Relaxed surfaces of Al2MnB (Pmmn)

Miller indices refer to the conventional cell with roughly a = 2.8 Å, b = 2.8 Å, c = 23.5 Å. A slab's termination, or an adsorbate's site, needn't be the most stable one. Unless it was free, the lattice is the bulk crystal's, which may come from another functional.

A (001) slab (16 Al, 8 B and 8 Mn atoms), relaxed in r2SCAN:
32
Lattice="2.9301 0 0 0 5.7428 0 0 0 35.1607" pbc="T T F"
Al 1.465 0.02 7.171
Al 1.465 2.892 7.171
Al 0 1.456 9.15
Al 0 4.327 9.15
Al 1.465 0.022 11.119
Al 1.465 2.893 11.119
Mn 0 1.462 12.753
Mn 0 4.333 12.753
B 1.465 0.024 13.467
B 1.465 2.895 13.467
B 0 0.021 14.385
B 0 2.893 14.385
Mn 1.465 1.45 15.138
Mn 1.465 4.322 15.138
Al 0 0.018 16.677
Al 0 2.89 16.677
Al 1.465 1.417 18.484
Al 1.465 4.289 18.484
Mn 0 2.857 20.022
Mn 0 5.728 20.022
B 1.465 1.414 20.775
B 1.465 4.286 20.775
B 0 1.412 21.693
B 0 4.283 21.693
Mn 1.465 2.846 22.408
Mn 1.465 5.717 22.408
Al 0 1.414 24.042
Al 0 4.285 24.042
Al 1.465 2.851 26.011
Al 1.465 5.723 26.011
Al 0 1.415 27.99
Al 0 4.287 27.99

A (001) slab (16 Al, 8 B and 8 Mn atoms), relaxed in r2SCAN:
32
Lattice="2.9301 0 0 0 5.7428 0 0 0 35.3188" pbc="T T F"
Al 1.465 1.515 7.092
Al 1.465 4.386 7.092
Mn 0 0.078 8.686
Mn 0 2.949 8.686
B 1.465 1.513 9.42
B 1.465 4.384 9.42
B 0 1.514 10.347
B 0 4.386 10.347
Mn 1.465 0.08 11.064
Mn 1.465 2.952 11.064
Al 0 1.513 12.715
Al 0 4.384 12.715
Al 1.465 0.061 14.703
Al 1.465 2.933 14.703
Al 0 1.482 16.676
Al 0 4.354 16.676
Al 1.465 0.039 18.643
Al 1.465 2.91 18.643
Al 0 1.46 20.616
Al 0 4.331 20.616
Al 1.465 0.008 22.604
Al 1.465 2.88 22.604
Mn 0 1.441 24.255
Mn 0 4.312 24.255
B 1.465 0.007 24.972
B 1.465 2.878 24.972
B 0 0.008 25.899
B 0 2.879 25.899
Mn 1.465 1.443 26.632
Mn 1.465 4.314 26.632
Al 0 0.006 28.227
Al 0 2.878 28.227
